Relaxed point defects in SnSSe (P3m1)

Each is one defect in a periodic cell, named by the atoms that it adds and removes. Nearby atoms may have rearranged, and its site needn't be the most stable one. Unless it was free, the lattice is the bulk crystal's, which may come from another functional.

Cl in place of one S atom (ClS17Se18Sn18, charge -1), loosely relaxed in r2SCAN+rVV10:
54
Lattice="11.2312 0 0 5.6156 9.7265 0 0 0 12.1958" pbc="T T T"
S 7.483 2.146 1.404
S 3.796 2.177 1.435
S 5.61 5.371 1.401
S 9.347 5.358 1.427
S 13.17 5.38 1.418
S 7.463 8.604 1.439
S 11.283 8.638 1.44
S 14.987 8.609 1.413
Cl 11.199 2.116 1.546
Se 1.885 1.095 4.484
Se 5.605 1.094 4.491
Se 9.363 1.092 4.482
Se 3.74 4.339 4.491
Se 7.482 4.335 4.475
Se 11.244 4.331 4.481
Se 5.613 7.568 4.473
Se 9.377 7.575 4.47
Se 13.093 7.581 4.492
Sn 7.491 0.003 6.089
Sn 1.875 3.245 6.088
Sn 5.619 3.241 6.089
Sn 9.361 3.249 6.074
Sn 7.499 6.49 6.067
Sn 11.227 6.482 6.087
Sn 14.975 6.487 6.087
Sn 5.624 9.72 6.071
Sn 9.358 9.718 6.084
S 3.738 2.141 7.54
S 7.506 2.144 7.543
S 11.237 2.145 7.521
S 5.635 5.392 7.529
S 9.368 5.391 7.539
S 13.093 5.396 7.544
S 7.496 8.633 7.537
S 11.229 8.637 7.539
S 14.99 8.634 7.54
Se 3.786 4.346 10.492
Se 7.46 4.339 10.518
Se 5.621 7.527 10.517
Se 1.827 1.072 10.573
Se 5.645 1.087 10.557
Se 9.369 1.083 10.586
Se 11.211 4.294 10.576
Se 9.346 7.566 10.567
Se 13.134 7.576 10.557
Sn 5.614 3.231 12.142
Sn 1.977 3.284 12.084
Sn 9.27 3.279 12.092
Sn 3.753 6.47 12.144
Sn 5.612 9.61 12.101
Sn 7.497 6.474 12.173
Sn 11.239 6.48 12.169
Sn 9.364 9.722 12.181
Sn 13.1 9.709 12.167

Cl in place of one S atom (ClS35Se36Sn36, charge +1), relaxed in r2SCAN+rVV10:
108
Lattice="11.2312 -6.4843 -6.0979 0 12.9687 -6.0979 11.2312 6.4843 6.0979" pbc="T T T"
Se 11.232 -2.184 -7.688
Se 9.364 1.075 -7.713
Se 13.101 1.077 -7.715
Se 7.494 4.323 -7.715
Se 11.231 4.317 -7.707
Se 14.973 4.326 -7.713
Se 5.618 7.573 -7.718
Se 9.359 7.565 -7.698
Se 13.104 7.567 -7.708
Se 16.846 7.569 -7.714
Se 3.741 10.816 -7.714
Se 7.481 10.813 -7.707
Se 11.233 10.809 -7.705
Se 14.981 10.813 -7.706
Se 18.725 10.816 -7.714
Sn 11.234 0.016 -6.11
Sn 9.357 3.247 -6.114
Sn 13.107 3.248 -6.115
Sn 7.481 6.483 -6.117
Sn 11.236 6.483 -6.112
Sn 14.975 6.487 -6.116
Sn 5.618 9.723 -6.115
Sn 9.358 9.731 -6.112
Sn 13.105 9.726 -6.113
Sn 16.846 9.724 -6.115
S 9.356 -1.113 -4.692
S 13.111 -1.115 -4.694
S 7.485 2.158 -4.665
S 11.233 2.158 -4.662
S 14.978 2.158 -4.666
S 5.617 5.405 -4.659
S 9.358 5.406 -4.67
S 13.108 5.401 -4.664
S 16.845 5.405 -4.665
S 3.738 8.646 -4.667
S 7.487 8.644 -4.668
S 11.23 8.646 -4.67
S 14.979 8.647 -4.665
S 18.725 8.646 -4.667
S 1.842 11.902 -4.69
S 5.612 11.891 -4.663
S 9.359 11.893 -4.665
S 13.106 11.889 -4.667
S 16.851 11.89 -4.661
S 20.623 11.9 -4.691
Cl 11.231 -4.325 -4.62
Se 3.813 4.365 -1.691
Se 18.657 4.361 -1.683
Se 11.232 17.222 -1.684
Se 1.851 1.093 -1.592
Se 5.61 1.083 -1.617
Se 9.359 1.079 -1.616
Se 13.107 1.079 -1.616
Se 16.857 1.084 -1.616
Se 20.612 1.093 -1.589
Se 7.503 4.326 -1.623
Se 11.233 4.322 -1.618
Se 14.962 4.325 -1.622
Se 5.626 7.578 -1.623
Se 9.365 7.57 -1.619
Se 13.101 7.568 -1.618
Se 16.841 7.581 -1.621
Se 7.486 10.81 -1.617
Se 11.233 10.805 -1.617
Se 14.977 10.809 -1.617
Se 9.355 14.038 -1.622
Se 13.112 14.037 -1.619
Sn 1.995 3.313 -0.131
Sn 20.476 3.309 -0.12
Sn 11.232 19.323 -0.118
Sn 3.757 -0.005 -0.013
Sn 7.493 0.002 -0.017
Sn 11.233 0.002 -0.018
Sn 14.973 0.002 -0.017
Sn 18.706 -0.006 -0.011
Sn 5.645 3.247 -0.033
Sn 9.369 3.242 -0.02
Sn 13.095 3.241 -0.019
Sn 16.819 3.247 -0.03
Sn 3.762 6.51 -0.032
Sn 7.497 6.49 -0.026
Sn 11.232 6.483 -0.022
Sn 14.97 6.49 -0.025
Sn 18.702 6.508 -0.03
Sn 5.619 9.735 -0.02
Sn 9.359 9.729 -0.021
Sn 13.105 9.727 -0.021
Sn 16.846 9.738 -0.019
Sn 7.483 12.963 -0.02
Sn 11.231 12.962 -0.023
Sn 14.985 12.963 -0.02
Sn 9.349 16.186 -0.031
Sn 13.115 16.187 -0.031
S 3.718 2.186 1.405
S 7.485 2.168 1.43
S 11.232 2.16 1.436
S 14.977 2.166 1.432
S 18.745 2.185 1.408
S 5.614 5.403 1.414
S 9.358 5.405 1.429
S 13.107 5.405 1.428
S 16.851 5.402 1.418
S 7.489 8.644 1.429
S 11.231 8.645 1.42
S 14.977 8.644 1.428
S 9.362 11.89 1.43
S 13.104 11.891 1.427
S 11.232 15.135 1.418

Cl in place of one S atom (ClS35Se36Sn36, atomic moments summing to 0.6 μB), relaxed in r2SCAN+rVV10:
108
Lattice="11.2312 -6.4843 -6.0979 0 12.9687 -6.0979 11.2312 6.4843 6.0979" pbc="T T T"
Se 11.231 -2.197 -7.696
Se 9.363 1.068 -7.718
Se 13.104 1.067 -7.718
Se 7.492 4.317 -7.718
Se 11.234 4.313 -7.714
Se 14.974 4.318 -7.718
Se 5.621 7.561 -7.719
Se 9.363 7.561 -7.714
Se 13.103 7.562 -7.711
Se 16.846 7.563 -7.719
Se 3.741 10.808 -7.721
Se 7.487 10.804 -7.712
Se 11.234 10.799 -7.715
Se 14.981 10.803 -7.716
Se 18.726 10.809 -7.717
Sn 11.233 0.009 -6.111
Sn 9.361 3.245 -6.117
Sn 13.106 3.245 -6.118
Sn 7.493 6.485 -6.119
Sn 11.231 6.483 -6.114
Sn 14.974 6.485 -6.119
Sn 5.619 9.724 -6.118
Sn 9.363 9.726 -6.114
Sn 13.105 9.728 -6.114
Sn 16.845 9.724 -6.118
S 9.351 -1.102 -4.686
S 13.119 -1.101 -4.692
S 7.491 2.164 -4.664
S 11.234 2.162 -4.661
S 14.979 2.163 -4.667
S 5.62 5.413 -4.671
S 9.361 5.407 -4.662
S 13.105 5.407 -4.666
S 16.847 5.412 -4.668
S 3.743 8.657 -4.663
S 7.488 8.653 -4.665
S 11.234 8.652 -4.666
S 14.977 8.652 -4.665
S 18.723 8.657 -4.666
S 1.849 11.906 -4.691
S 5.617 11.898 -4.661
S 9.359 11.894 -4.663
S 13.105 11.895 -4.661
S 16.852 11.897 -4.661
S 20.617 11.903 -4.69
Cl 11.233 -4.319 -4.622
Se 3.817 4.358 -1.696
Se 18.658 4.353 -1.684
Se 11.234 17.216 -1.686
Se 1.852 1.088 -1.595
Se 5.614 1.078 -1.624
Se 9.364 1.073 -1.62
Se 13.105 1.073 -1.618
Se 16.853 1.078 -1.619
Se 20.614 1.09 -1.596
Se 7.507 4.321 -1.631
Se 11.234 4.316 -1.618
Se 14.963 4.32 -1.63
Se 5.63 7.573 -1.631
Se 9.364 7.563 -1.624
Se 13.105 7.562 -1.625
Se 16.839 7.57 -1.63
Se 7.489 10.804 -1.62
Se 11.233 10.803 -1.623
Se 14.979 10.803 -1.617
Se 9.358 14.032 -1.629
Se 13.108 14.033 -1.63
Sn 2 3.315 -0.133
Sn 20.476 3.308 -0.118
Sn 11.232 19.318 -0.122
Sn 3.761 -0.006 -0.017
Sn 7.495 0.001 -0.02
Sn 11.233 -0.005 -0.019
Sn 14.972 -0.003 -0.019
Sn 18.708 -0.005 -0.015
Sn 5.651 3.248 -0.036
Sn 9.366 3.242 -0.021
Sn 13.101 3.243 -0.021
Sn 16.818 3.247 -0.031
Sn 3.768 6.508 -0.035
Sn 7.497 6.489 -0.028
Sn 11.234 6.487 -0.024
Sn 14.97 6.488 -0.027
Sn 18.702 6.506 -0.031
Sn 5.621 9.732 -0.022
Sn 9.362 9.727 -0.024
Sn 13.102 9.726 -0.023
Sn 16.847 9.729 -0.021
Sn 7.486 12.966 -0.022
Sn 11.233 12.964 -0.026
Sn 14.978 12.968 -0.022
Sn 9.351 16.184 -0.032
Sn 13.117 16.185 -0.032
S 3.725 2.193 1.403
S 7.487 2.172 1.434
S 11.234 2.167 1.43
S 14.978 2.168 1.433
S 18.74 2.192 1.41
S 5.618 5.409 1.418
S 9.361 5.415 1.429
S 13.106 5.416 1.43
S 16.85 5.409 1.422
S 7.493 8.65 1.429
S 11.232 8.653 1.427
S 14.972 8.65 1.429
S 9.365 11.896 1.429
S 13.101 11.895 1.429
S 11.235 15.142 1.421
